Relaxed point defects in AlInAs2 (Pna21)

Each is one defect in a periodic cell, named by the atoms that it adds and removes. Nearby atoms may have rearranged, and its site needn't be the most stable one. Unless it was free, the lattice is the bulk crystal's, which may come from another functional.

One interstitial In atom (Al12As24In13, charge +3), loosely relaxed in r2SCAN:
49
Lattice="-7.1747 0 6.8288 0 -8.308 6.8288 7.1747 8.308 6.8288" pbc="T T T"
As 0.509 0.931 2.432
Al -0.594 -1.035 3.383
As -0.513 -0.97 5.828
As 3.059 5.117 5.839
As -0.678 -5.323 6.014
As 2.937 1.118 6.046
As -0.65 2.974 6.028
As -4.237 1.154 6.053
In 0.623 -3.152 6.738
Al 0.6 0.992 6.744
In -2.937 -1.007 6.816
Al 4.124 3.077 6.835
As 0.613 0.757 9.197
As -3.103 -5.074 9.255
As -3.084 3.223 9.29
As 4.077 3.222 9.264
As 0.548 -3.064 9.379
As -2.944 -1.126 9.444
As -6.516 -2.997 9.498
As 4.254 -1.194 9.459
As 0.661 5.304 9.464
As 4.234 7.194 9.486
Al 2.814 -3.14 10.142
In -0.488 2.89 10.074
In -4.201 -7.234 10.242
In -0.672 -5.236 10.206
Al -4.163 -3.107 10.216
Al -0.638 -1.108 10.205
In -4.222 1.005 10.242
In 6.524 3.157 10.219
Al 3.021 5.2 10.221
In 3.023 1.03 10.251
In -1.729 5.173 11.406
As -0.54 7.361 12.644
As -4.085 -3.235 12.667
As -0.513 -0.933 12.656
As 3.134 5.118 12.658
As 2.912 1.215 12.852
As -0.67 3.058 12.86
Al -2.99 -5.182 13.628
In 0.474 -3.13 13.649
In -2.964 -1.07 13.605
Al 0.607 1.021 13.584
Al 4.183 3.148 13.644
Al -6.543 -7.204 13.665
In 4.146 -0.918 13.72
In 0.763 5.205 13.727
As 0.541 1.052 16.017
Al -0.501 -0.887 16.944

One interstitial In atom (Al12As24In13, charge +1), relaxed in r2SCAN:
49
Lattice="-7.1747 0 6.8288 0 -8.308 6.8288 7.1747 8.308 6.8288" pbc="T T T"
As 0.5 0.932 2.438
Al -0.598 -1.047 3.365
As -0.529 -0.945 5.811
As 2.993 5.123 5.869
As -0.667 -5.275 6.018
As -4.253 1.158 6.045
As 2.9 1.167 6.01
As -0.69 2.995 6.043
Al 0.571 1.022 6.732
In 0.611 -3.105 6.773
In -2.956 -1.009 6.811
Al 4.137 3.103 6.806
As 0.601 0.726 9.169
As -3.073 3.207 9.25
As -3.088 -5.073 9.255
As 4.08 3.234 9.251
As 0.607 -3.076 9.418
As -2.934 -1.134 9.449
As 4.272 -1.108 9.41
As -6.519 -3.018 9.478
As 0.655 5.262 9.477
As 4.231 7.197 9.478
In -0.502 2.845 10.08
In -4.199 -7.236 10.244
In -0.652 -5.235 10.234
Al -4.172 -3.11 10.218
Al 2.92 -3.097 10.164
Al -0.61 -1.124 10.217
In -4.224 1.03 10.204
In 3.005 1.038 10.219
In 6.53 3.125 10.214
Al 3.006 5.204 10.21
In -1.699 5.146 11.431
As -4.098 -3.202 12.67
As -0.525 -0.942 12.664
As 3.113 5.11 12.66
As -0.486 7.429 12.709
As 2.926 1.186 12.844
As -0.637 2.963 12.863
Al -3.024 -5.184 13.612
In -2.988 -1.001 13.598
Al 0.618 0.989 13.62
Al 4.181 3.139 13.631
Al -6.568 -7.188 13.661
In 0.527 -3.13 13.674
In 4.181 -0.96 13.692
In 0.71 5.193 13.691
As 0.546 0.994 16.054
Al -0.523 -0.949 16.999

One interstitial In atom (Al12As24In13, charge +2, atomic moments summing to 0.6 μB), relaxed in r2SCAN:
49
Lattice="-7.1747 0 6.8288 0 -8.308 6.8288 7.1747 8.308 6.8288" pbc="T T T"
As 0.5 0.933 2.433
Al -0.598 -1.039 3.373
As -0.519 -0.954 5.818
As 3.031 5.113 5.853
As -0.668 -5.294 6.017
As 2.921 1.137 6.029
As -4.244 1.151 6.049
As -0.667 2.989 6.038
Al 0.587 1.01 6.739
In 0.62 -3.124 6.757
In -2.944 -1.011 6.813
Al 4.134 3.085 6.82
As 0.605 0.746 9.184
As -3.096 -5.08 9.255
As -3.084 3.21 9.268
As 4.076 3.225 9.256
As 0.576 -3.066 9.402
As 4.262 -1.151 9.437
As -2.94 -1.134 9.446
As -6.518 -3.006 9.489
As 0.652 5.284 9.472
As 4.229 7.191 9.482
In -0.51 2.867 10.071
In -4.204 -7.24 10.244
In -0.663 -5.233 10.222
Al -4.168 -3.113 10.217
Al 2.864 -3.123 10.152
Al -0.626 -1.111 10.211
In -4.228 1.012 10.223
In 3.011 1.031 10.234
In 6.524 3.147 10.219
Al 3.009 5.197 10.217
In -1.705 5.173 11.425
As -4.091 -3.222 12.667
As -0.519 -0.932 12.66
As 3.125 5.109 12.66
As -0.506 7.399 12.679
As 2.923 1.197 12.848
As -0.654 3.013 12.856
Al -3.007 -5.188 13.62
In -2.975 -1.041 13.604
Al 0.616 1.01 13.599
Al 4.187 3.141 13.638
Al -6.556 -7.196 13.66
In 0.508 -3.123 13.658
In 4.166 -0.942 13.707
In 0.739 5.201 13.71
As 0.542 1.032 16.033
Al -0.509 -0.907 16.968

In in place of one As atom (Al12As23In13, charge -2), relaxed in r2SCAN:
48
Lattice="-7.1747 0 6.8288 0 -8.308 6.8288 7.1747 8.308 6.8288" pbc="T T T"
As 0.493 0.915 2.368
Al -0.595 -1.031 3.38
As -0.569 -0.935 5.839
As 3.164 5.12 5.871
As -0.722 3.037 6.034
As -0.648 -5.257 6.069
As -4.25 1.129 6.052
In 2.875 1.238 6.135
In 0.64 -3.062 6.827
In -2.965 -1.062 6.819
Al 0.469 1.052 6.864
Al 4.289 3.186 6.859
As -3.104 3.194 9.215
As -3.086 -5.108 9.26
As 0.421 0.916 9.333
As 4.115 3.232 9.317
As -2.913 -1.182 9.43
As 4.245 7.165 9.431
As -6.512 -3.008 9.474
As 0.676 -3.024 9.487
As 4.274 -1.192 9.495
As 0.668 5.249 9.472
In -4.217 -7.29 10.238
In -0.604 -5.23 10.219
Al 3.037 -3.156 10.244
Al -4.164 -3.126 10.218
In 2.938 0.998 10.156
Al 3.011 5.188 10.23
Al -0.609 -1.086 10.295
In -4.231 0.997 10.282
In -0.688 3.103 10.272
In 6.554 3.121 10.261
As -4.115 -3.235 12.658
As -0.462 -1.016 12.744
As 3.102 5.091 12.668
As -0.489 7.371 12.67
As 2.917 1.184 12.835
As -0.567 3.065 12.917
Al -6.601 -7.253 13.606
Al -3.039 -5.164 13.603
In 0.703 -3.185 13.645
In -2.981 -1.003 13.646
In 4.211 -0.973 13.603
Al 0.592 1.021 13.625
Al 4.174 3.12 13.629
In 0.68 5.224 13.661
As 0.5 0.93 16.096
Al -0.578 -1.081 17.046

In in place of one As atom (Al12As23In13, charge -1, atomic moments summing to 0.5 μB), loosely relaxed in r2SCAN:
48
Lattice="-7.1747 0 6.8288 0 -8.308 6.8288 7.1747 8.308 6.8288" pbc="T T T"
As 0.479 0.913 2.355
Al -0.588 -1.034 3.378
As -0.501 -0.91 5.844
As 3.139 5.116 5.863
As -4.25 1.128 6.04
As -0.737 3.081 6.015
As -0.64 -5.252 6.064
In 2.873 1.191 6.093
In 0.654 -3.07 6.834
In -2.942 -1.04 6.815
Al 0.403 1.136 6.9
Al 4.248 3.25 6.944
As -3.105 3.18 9.214
As -3.088 -5.113 9.255
As 0.447 0.928 9.34
As -2.902 -1.179 9.42
As 4.115 3.219 9.367
As -6.511 -3.01 9.468
As 0.68 -3.031 9.484
As 4.279 -1.207 9.487
As 0.666 5.249 9.477
As 4.248 7.153 9.45
In -4.215 -7.295 10.229
In -0.612 -5.229 10.196
Al 3.036 -3.17 10.231
Al -4.158 -3.128 10.205
In -4.252 0.982 10.223
In 2.959 0.971 10.183
Al 3 5.188 10.246
Al -0.598 -1.089 10.272
In -0.69 3.111 10.263
In 6.583 3.114 10.262
As -4.11 -3.219 12.65
As -0.438 -1.005 12.72
As 3.095 5.097 12.686
As -0.499 7.363 12.67
As 2.922 1.173 12.849
As -0.636 3.027 12.911
Al -6.6 -7.258 13.595
Al -3.057 -5.159 13.599
In -2.919 -1.023 13.645
In 4.217 -0.982 13.628
Al 0.594 1.021 13.634
Al 4.184 3.119 13.629
In 0.691 -3.167 13.658
In 0.649 5.208 13.66
As 0.503 0.92 16.097
Al -0.579 -1.083 17.049

As in place of one Al atom (Al23As49In24, charge +2), relaxed in r2SCAN:
96
Lattice="-7.1747 -8.308 -6.8288 -7.1747 8.308 -6.8288 14.3494 0 -6.8288" pbc="T T T"
As 0.517 0.957 -18.01
Al 3.036 -3.126 -17.061
Al -0.592 -1.105 -17.105
In 3.04 1.031 -17.066
In -4.234 1.023 -17.04
As -0.471 -0.939 -14.651
As 3.145 -3.229 -14.607
As -7.678 -0.936 -14.619
As 3.11 5.103 -14.607
As -4.265 1.134 -14.411
As 2.917 1.137 -14.431
As -0.667 3.02 -14.431
In 0.66 -3.131 -13.664
In -2.938 -1.03 -13.669
Al -6.6 1.043 -13.654
Al 0.581 1.045 -13.67
Al -3.014 3.112 -13.669
Al 4.171 3.112 -13.653
Al 4.122 -5.245 -13.618
In -10.101 -1.112 -13.624
In 4.227 -1.026 -13.636
In 0.641 5.194 -13.649
As 0.509 -7.366 -11.205
As -3.068 -5.096 -11.198
As 4.072 -5.11 -11.18
As -6.657 0.94 -11.197
As 0.511 0.94 -11.214
As 7.685 0.942 -11.209
As -10.245 3.225 -11.192
As -3.075 3.202 -11.209
As 4.093 3.205 -11.199
As -6.481 -3.018 -11.009
As 0.68 -3.018 -11.023
As 7.877 -3 -10.996
As -10.066 -1.154 -11
As -2.895 -1.139 -11.026
As 4.271 -1.139 -11.002
As 0.677 5.286 -11.009
As 7.877 5.262 -10.992
As 4.253 7.169 -10.991
In -7.788 -5.193 -10.321
Al -4.144 -3.108 -10.261
Al -0.567 -1.045 -10.259
Al -4.148 5.187 -10.266
Al -0.563 7.265 -10.253
In -0.617 -5.185 -10.246
In 6.508 -5.11 -10.234
Al 3.004 -3.102 -10.246
Al 10.208 -3.102 -10.232
Al -7.726 -1.045 -10.25
Al 6.601 -1.03 -10.246
In -4.2 1.023 -10.244
In 2.958 1.026 -10.237
In 10.124 1.025 -10.247
In -7.783 3.117 -10.242
In -0.627 3.118 -10.245
In 6.534 3.101 -10.231
Al 3.005 5.18 -10.246
As -4.073 -3.193 -7.795
As 3.073 -3.218 -7.788
As -0.495 -0.954 -7.797
As 6.666 -0.951 -7.788
As -7.684 -0.945 -7.791
As -4.076 5.073 -7.803
As 3.09 5.105 -7.79
As -4.248 -7.194 -7.611
As -7.849 -5.267 -7.609
As -0.701 -5.311 -7.6
As -4.264 1.129 -7.6
As 2.925 1.136 -7.595
As 10.054 1.131 -7.604
As -7.851 3.022 -7.604
As -0.672 3.019 -7.6
As 6.496 3.028 -7.594
Al 0.584 1.04 -6.877
As -6.599 -7.263 -6.835
Al -3.019 -5.15 -6.807
In -6.484 -3.063 -6.794
In 0.622 -3.131 -6.822
In -2.934 -1.012 -6.821
In 4.214 -1.041 -6.83
In 11.32 -1.009 -6.775
Al -6.594 1.043 -6.837
Al 7.72 1.041 -6.833
Al -3.001 3.087 -6.838
Al 4.16 3.118 -6.836
In -6.485 5.127 -6.784
In 0.64 5.184 -6.832
As 0.517 0.943 -4.409
As -3.082 3.201 -4.374
As 0.685 -3.015 -4.168
As -2.893 -1.132 -4.168
As 4.279 -1.145 -4.18
Al -0.55 -1.022 -3.462
In 2.961 1.023 -3.495
As -0.521 -0.958 -0.932

As in place of one In atom (Al24As49In23, charge +2), loosely relaxed in r2SCAN:
96
Lattice="-7.1747 -8.308 -6.8288 -7.1747 8.308 -6.8288 14.3494 0 -6.8288" pbc="T T T"
As 0.616 0.961 -17.969
In -4.244 1.029 -17.059
As 2.952 1.032 -17.08
Al 2.952 -3.116 -17.04
Al -0.551 -1.082 -17.033
As 3.067 -3.227 -14.598
As -0.523 -0.965 -14.595
As -7.679 -0.944 -14.6
As 2.906 1.127 -14.552
As 3.062 5.122 -14.602
As -4.278 1.14 -14.422
As -0.699 3.041 -14.403
Al 4.16 -5.217 -13.663
In 4.244 -1.083 -13.667
In -10.147 -1.006 -13.724
Al 0.518 1.044 -13.714
Al -6.609 1.051 -13.667
Al -3.045 3.119 -13.659
Al 4.175 3.154 -13.713
In 0.615 -3.141 -13.626
In -2.991 -1.034 -13.647
In 0.611 5.208 -13.625
As 0.525 0.944 -11.251
As 0.483 -7.353 -11.197
As -3.114 -5.077 -11.204
As 4.108 -5.125 -11.205
As -6.639 0.945 -11.206
As 7.686 0.947 -11.2
As -10.31 3.118 -11.152
As -3.077 3.215 -11.199
As 4.067 3.188 -11.246
As -6.548 -2.995 -11.008
As 0.681 -3.039 -10.994
As 7.833 -3.001 -11.021
As -2.909 -1.142 -11.007
As 4.254 -1.12 -11.027
As -10.162 -1.042 -10.998
As 0.689 5.312 -10.995
As 7.829 5.27 -11.012
As 4.303 7.211 -11.019
Al 3.024 -3.121 -10.259
Al -0.563 -1.046 -10.275
Al 6.59 -1.023 -10.251
In -0.616 3.128 -10.26
Al 3.036 5.209 -10.273
In -7.804 -5.189 -10.223
In -0.665 -5.181 -10.224
In 6.534 -5.121 -10.191
Al -4.191 -3.096 -10.236
Al 10.13 -3.106 -10.211
Al -7.743 -0.985 -10.223
In -4.185 1.034 -10.224
In 2.942 1.033 -10.217
In 10.131 1.033 -10.238
In -7.762 3.089 -10.214
In 6.513 3.1 -10.245
Al -4.174 5.188 -10.247
Al -0.586 7.273 -10.241
As -4.093 -3.211 -7.762
As 3.077 -3.202 -7.798
As -7.669 -0.931 -7.778
As -0.502 -0.935 -7.81
As 6.659 -0.939 -7.792
As -4.098 5.098 -7.777
As 3.076 5.099 -7.808
As -4.271 -7.172 -7.649
As -7.848 -5.3 -7.567
As -0.696 -5.281 -7.566
As -4.263 1.142 -7.579
As 2.9 1.141 -7.582
As 10.066 1.138 -7.598
As -7.844 3.022 -7.591
As -0.681 3.02 -7.613
As 6.478 3.02 -7.602
Al -6.562 -7.265 -6.854
Al -3.04 -5.231 -6.864
In -6.544 -3.127 -6.832
In 0.627 -3.106 -6.84
In -2.942 -1.024 -6.831
In 4.212 -1.031 -6.821
In 11.39 -1.005 -6.827
Al 0.558 1.048 -6.844
Al 7.728 1.048 -6.835
Al -6.592 1.051 -6.821
Al -3.006 3.118 -6.831
Al 4.146 3.123 -6.836
In -6.544 5.197 -6.824
In 0.629 5.174 -6.832
As 0.47 0.94 -4.382
As -3.07 3.252 -4.366
As 0.653 -3.03 -4.186
As -2.904 -1.175 -4.185
As 4.254 -1.145 -4.178
In 2.939 1.031 -3.474
Al -0.578 -1.049 -3.408
As -0.503 -0.934 -0.938
